Relaxed structures: P-3m1 Tm2O2S(0001) on R-3c Al2O3(0001)

7 cells of Tm2O2S(0001) on 4 of Al2O3(0001), with [5-4-10] along [1-210]; the film is strained by −3.1% and −3.1% in the plane and +2.6% along its normal. The learned potential PET-MAD placed the film on the substrate, for up to three pairs of terminations. DFT then relaxed up to 6 Å on each side of the interface, with the rest of the substrate held and the rest of the film rigid, and the same atoms of each slab alone.

The interface (64 Al, 138 O, 21 S and 42 Tm atoms), relaxed in r2SCAN+rVV10:
265
Lattice="9.4981 0 0 -4.7491 8.2256 0 0 0 50.4" pbc="T T F"
Al 0.001 2.742 6.862
Al 4.75 2.742 6.862
Al -2.374 6.855 6.862
Al 2.375 6.855 6.862
O 3.249 0.062 7.055
O 7.998 0.062 7.055
O 0.804 1.268 7.055
O 5.553 1.268 7.055
O 3.071 2.781 7.054
O 7.82 2.781 7.054
O 0.875 4.175 7.055
O 5.624 4.175 7.055
O -1.571 5.381 7.055
O 3.178 5.381 7.055
O 0.697 6.894 7.054
O 5.446 6.894 7.054
Al 2.375 1.37 7.937
Al 7.124 1.37 7.937
Al 0 5.483 7.937
Al 4.749 5.483 7.937
Al 0 0 8.201
Al 4.749 0 8.201
Al -2.374 4.112 8.201
Al 2.375 4.112 8.201
O 1.637 0.089 9.201
O 6.386 0.089 9.201
O 3.853 1.371 9.202
O 8.602 1.371 9.202
O 1.634 2.649 9.201
O 6.383 2.649 9.201
O -0.737 4.202 9.201
O 4.012 4.202 9.201
O 1.478 5.484 9.202
O 6.227 5.484 9.202
O -0.74 6.762 9.201
O 4.009 6.762 9.201
Al 0 2.741 10.076
Al 4.749 2.741 10.076
Al -2.375 6.854 10.076
Al 2.375 6.854 10.076
Al 2.374 1.371 10.533
Al 7.123 1.371 10.533
Al 0 5.484 10.533
Al 4.749 5.484 10.533
O 0.727 1.482 11.379
O 5.476 1.482 11.379
O -1.454 2.742 11.379
O 3.295 2.742 11.379
O 0.727 4.001 11.379
O 5.476 4.001 11.379
O -1.647 5.595 11.379
O 3.102 5.595 11.379
O -3.829 6.855 11.379
O 0.92 6.855 11.379
O -1.647 8.114 11.379
O 3.102 8.114 11.379
Al 0 0 12.217
Al 4.749 0 12.217
Al -2.375 4.113 12.217
Al 2.375 4.113 12.217
Al 0 2.742 12.699
Al 4.749 2.742 12.699
Al -2.375 6.855 12.699
Al 2.374 6.855 12.699
O 1.454 0 13.537
O 6.203 0 13.537
O -0.727 1.26 13.537
O 4.022 1.26 13.537
O 1.647 2.853 13.537
O 6.396 2.853 13.537
O -0.92 4.113 13.537
O 3.829 4.113 13.537
O -3.102 5.372 13.537
O 1.647 5.372 13.537
O -0.727 6.966 13.537
O 4.022 6.966 13.537
Al 2.374 1.371 14.375
Al 7.124 1.371 14.375
Al 0 5.484 14.375
Al 4.749 5.484 14.375
Al 0 0 14.858
Al 4.749 0 14.858
Al -2.375 4.113 14.858
Al 2.375 4.113 14.858
O 3.102 0.111 15.696
O 7.851 0.111 15.696
O 0.92 1.371 15.696
O 5.669 1.371 15.696
O 3.102 2.631 15.696
O 7.851 2.631 15.696
O 0.727 4.224 15.696
O 5.476 4.224 15.696
O -1.454 5.484 15.696
O 3.295 5.484 15.696
O 0.727 6.743 15.696
O 5.476 6.743 15.696
Al 0 2.742 16.534
Al 4.749 2.742 16.534
Al -2.375 6.855 16.534
Al 2.374 6.855 16.534
Al 2.374 1.371 17.017
Al 7.124 1.371 17.017
Al 0 5.484 17.017
Al 4.749 5.484 17.017
O -0.727 1.482 17.855
O 4.022 1.482 17.855
O 1.454 2.742 17.855
O 6.203 2.742 17.855
O -0.727 4.001 17.855
O 4.022 4.001 17.855
O -3.102 5.595 17.855
O 1.647 5.595 17.855
O -0.92 6.855 17.855
O 3.829 6.855 17.855
O -3.102 8.114 17.855
O 1.647 8.114 17.855
Al 0.003 0.003 18.692
Al -2.336 4.113 18.726
Al 2.353 4.143 18.739
Al -0.015 8.203 18.712
Al 4.753 2.735 19.002
Al 0.015 2.745 19.209
Al -2.373 6.847 19.204
Al 2.356 6.851 19.196
O 3.273 0.015 20.012
O 0.744 1.266 20.017
O 5.465 1.359 20.036
O 7.849 2.837 20.019
O 3.11 5.378 20.036
O 5.468 6.93 20.022
O 0.7 6.961 20.048
O 3.269 8.218 20.029
O 3.238 2.815 20.12
O 5.571 4.029 20.099
O 0.937 4.123 20.066
O -1.661 5.345 20.074
Al 7.16 1.355 20.988
Al 4.737 5.524 20.997
Al 2.345 1.357 21.093
Al -0.019 5.467 21.19
Al 9.494 0.002 21.297
Al -0.089 8.144 21.308
Al 4.718 2.752 21.437
Al -2.294 4.072 21.39
Al 2.335 4.188 21.422
O 1.559 0.108 22.143
O 6.343 2.631 22.118
O 6.261 0.112 22.151
O 3.961 1.349 22.15
O 8.598 1.291 22.178
O 1.69 2.712 22.187
O 4.019 4.201 22.18
O 6.245 5.384 22.221
O 1.532 5.552 22.249
O -0.848 6.805 22.229
O 4.064 6.788 22.218
O -0.742 4.084 22.27
Al 0.077 2.603 22.829
Al -2.516 6.893 22.802
Al 2.418 6.972 22.766
Tm 5.784 1.32 24.045
Tm 5.04 4.901 24.166
O -3.294 6.864 24.455
O 2.497 7.616 24.453
O 0.19 2.214 24.584
O 6.351 3.322 24.647
O 3.867 0.891 24.828
O 3.03 4.43 24.764
O -0.319 5.606 24.993
Tm 9.194 0.144 25.456
Tm 2.598 2.495 25.53
Tm -1.204 3.733 25.583
Tm 1.704 5.869 25.672
Tm -1.478 7.223 25.736
S 1.68 0.532 27.245
S 7.829 1.627 27.191
S 3.846 6.413 27.211
S 1.026 3.938 27.323
S 4.423 2.85 27.374
S -2.377 5.242 27.369
S 0.467 7.558 27.401
Tm 3.799 0.917 29.184
Tm 0.358 2.064 29.203
Tm 6.454 3.241 29.152
Tm 3.107 4.388 29.169
Tm -0.306 5.597 29.197
Tm -3.693 6.758 29.199
Tm 2.426 7.93 29.183
O 9.205 0.106 29.783
O 5.831 1.278 29.8
O 2.388 2.445 29.799
O -0.994 3.62 29.777
O 5.123 4.816 29.802
O 1.752 5.971 29.78
O -1.665 7.174 29.785
O 3.77 0.888 31.471
O 0.377 2.063 31.471
O 6.483 3.238 31.471
O 3.091 4.413 31.471
O -0.301 5.588 31.471
O -3.693 6.763 31.471
O 2.413 7.938 31.471
Tm 9.197 0.105 32.082
Tm 5.805 1.28 32.082
Tm 2.413 2.455 32.082
Tm -0.979 3.63 32.082
Tm 5.127 4.805 32.082
Tm 1.734 5.98 32.082
Tm -1.658 7.155 32.082
S 1.734 0.497 33.953
S 7.84 1.673 33.953
S 4.448 2.848 33.953
S 1.056 4.023 33.953
S -2.336 5.198 33.953
S 3.769 6.373 33.953
S 0.377 7.548 33.953
Tm 3.769 0.889 35.826
Tm 0.377 2.064 35.826
Tm 6.483 3.239 35.826
Tm 3.091 4.414 35.826
Tm -0.301 5.589 35.826
Tm -3.694 6.764 35.826
Tm 2.412 7.939 35.826
O 9.197 0.105 36.437
O 5.805 1.28 36.437
O 2.412 2.455 36.437
O -0.98 3.63 36.437
O 5.126 4.806 36.437
O 1.734 5.981 36.437
O -1.658 7.156 36.437
O 3.77 0.888 38.11
O 0.377 2.063 38.11
O 6.483 3.238 38.11
O 3.091 4.413 38.11
O -0.301 5.588 38.11
O -3.693 6.763 38.11
O 2.413 7.938 38.11
Tm 9.195 0.103 38.776
Tm 5.803 1.278 38.776
Tm 2.411 2.453 38.776
Tm -0.982 3.628 38.776
Tm 5.125 4.803 38.776
Tm 1.732 5.978 38.776
Tm -1.66 7.153 38.776
S 1.735 0.496 40.689
S 7.841 1.671 40.689
S 4.449 2.846 40.689
S 1.056 4.022 40.689
S -2.336 5.197 40.689
S 3.77 6.372 40.689
S 0.378 7.547 40.689
Tm 3.769 0.888 42.614
Tm 0.377 2.063 42.614
Tm 6.483 3.238 42.614
Tm 3.09 4.413 42.614
Tm -0.302 5.588 42.614
Tm -3.694 6.764 42.614
Tm 2.412 7.939 42.614
O 9.197 0.105 43.294
O 5.805 1.281 43.294
O 2.412 2.456 43.294
O -0.98 3.631 43.294
O 5.126 4.806 43.294
O 1.734 5.981 43.294
O -1.658 7.156 43.294

The strained slab of P-3m1 Tm2O2S(0001) alone (42 O, 21 S and 42 Tm atoms), relaxed in r2SCAN+rVV10:
105
Lattice="9.4981 0 0 -4.7491 8.2256 0 0 0 32" pbc="T T F"
O 3.762 0.884 6.893
O 0.37 2.059 6.893
O 6.476 3.234 6.893
O 3.084 4.409 6.893
O -0.308 5.584 6.893
O -3.701 6.759 6.893
O 2.405 7.934 6.893
Tm 9.19 0.101 7.53
Tm 5.798 1.276 7.53
Tm 2.405 2.451 7.53
Tm -0.987 3.626 7.53
Tm 5.119 4.801 7.53
Tm 1.727 5.976 7.53
Tm -1.665 7.151 7.53
S 1.727 0.492 9.395
S 7.833 1.667 9.395
S 4.441 2.842 9.395
S 1.048 4.017 9.395
S -2.344 5.192 9.395
S 3.762 6.368 9.395
S 0.37 7.543 9.395
Tm 3.762 0.884 11.265
Tm 0.37 2.059 11.265
Tm 6.476 3.234 11.265
Tm 3.084 4.409 11.265
Tm -0.308 5.584 11.265
Tm -3.701 6.759 11.265
Tm 2.405 7.934 11.265
O 9.19 0.1 11.868
O 5.798 1.275 11.868
O 2.405 2.45 11.868
O -0.987 3.626 11.868
O 5.119 4.801 11.868
O 1.727 5.976 11.868
O -1.665 7.151 11.868
O 3.762 0.884 13.549
O 0.37 2.059 13.549
O 6.476 3.234 13.549
O 3.084 4.409 13.549
O -0.308 5.584 13.549
O -3.701 6.759 13.549
O 2.405 7.934 13.549
Tm 9.19 0.1 14.16
Tm 5.798 1.275 14.16
Tm 2.405 2.451 14.16
Tm -0.987 3.626 14.16
Tm 5.119 4.801 14.16
Tm 1.727 5.976 14.16
Tm -1.665 7.151 14.16
S 1.727 0.493 16.032
S 7.833 1.668 16.032
S 4.441 2.843 16.032
S 1.048 4.018 16.032
S -2.344 5.193 16.032
S 3.762 6.369 16.032
S 0.37 7.544 16.032
Tm 3.762 0.884 17.904
Tm 0.37 2.059 17.904
Tm 6.476 3.235 17.904
Tm 3.084 4.41 17.904
Tm -0.309 5.585 17.904
Tm -3.701 6.76 17.904
Tm 2.405 7.935 17.904
O 9.19 0.101 18.515
O 5.797 1.276 18.515
O 2.405 2.451 18.515
O -0.987 3.626 18.515
O 5.119 4.801 18.515
O 1.727 5.976 18.515
O -1.666 7.151 18.515
O 3.762 0.884 20.188
O 0.37 2.059 20.188
O 6.476 3.234 20.188
O 3.084 4.409 20.188
O -0.308 5.584 20.188
O -3.701 6.759 20.188
O 2.405 7.934 20.188
Tm 9.188 0.099 20.855
Tm 5.796 1.274 20.855
Tm 2.403 2.449 20.855
Tm -0.989 3.624 20.855
Tm 5.117 4.799 20.855
Tm 1.725 5.974 20.855
Tm -1.667 7.149 20.855
S 1.727 0.492 22.767
S 7.833 1.667 22.767
S 4.441 2.842 22.767
S 1.049 4.017 22.767
S -2.343 5.192 22.767
S 3.763 6.367 22.767
S 0.371 7.543 22.767
Tm 3.761 0.884 24.693
Tm 0.369 2.059 24.693
Tm 6.475 3.234 24.693
Tm 3.083 4.409 24.693
Tm -0.309 5.584 24.693
Tm -3.701 6.759 24.693
Tm 2.405 7.934 24.693
O 9.19 0.101 25.372
O 5.797 1.276 25.372
O 2.405 2.451 25.372
O -0.987 3.626 25.372
O 5.119 4.802 25.372
O 1.727 5.977 25.372
O -1.666 7.152 25.372
